Relaxed crystal structures

CaTiGe (P4/nmm), relaxed in r2SCAN:
{"group": "P4/nmm", "origin": 2, "cell": {"a": 4.169, "c": 7.715}, "sites": [["Ca", "2c", 0.25, 0.25, 0.3466], ["Ti", "2a", 0.75, 0.25, 0], ["Ge", "2c", 0.25, 0.25, 0.7721]]}

TiAlSi (P4/nmm), relaxed in r2SCAN:
{"group": "P4/nmm", "origin": 2, "cell": {"a": 3.887, "c": 6.37}, "sites": [["Al", "2c", 0.25, 0.25, 0.3257], ["Ti", "2a", 0.75, 0.25, 0], ["Si", "2c", 0.25, 0.25, 0.716]]}

TiAlGe (P4/nmm), relaxed in r2SCAN:
{"group": "P4/nmm", "origin": 2, "cell": {"a": 3.935, "c": 6.441}, "sites": [["Al", "2c", 0.25, 0.25, 0.3199], ["Ti", "2a", 0.75, 0.25, 0], ["Ge", "2c", 0.25, 0.25, 0.7101]]}

TiGaGe (P4/nmm), relaxed in r2SCAN:
{"group": "P4/nmm", "origin": 2, "cell": {"a": 4.002, "c": 6.28}, "sites": [["Ga", "2c", 0.25, 0.25, 0.3125], ["Ti", "2a", 0.75, 0.25, 0], ["Ge", "2c", 0.25, 0.25, 0.7083]]}

TiAlSn (P4/nmm), relaxed in r2SCAN:
{"group": "P4/nmm", "origin": 2, "cell": {"a": 4.151, "c": 6.746}, "sites": [["Al", "2c", 0.25, 0.25, 0.288], ["Ti", "2a", 0.75, 0.25, 0], ["Sn", "2c", 0.25, 0.25, 0.695]]}
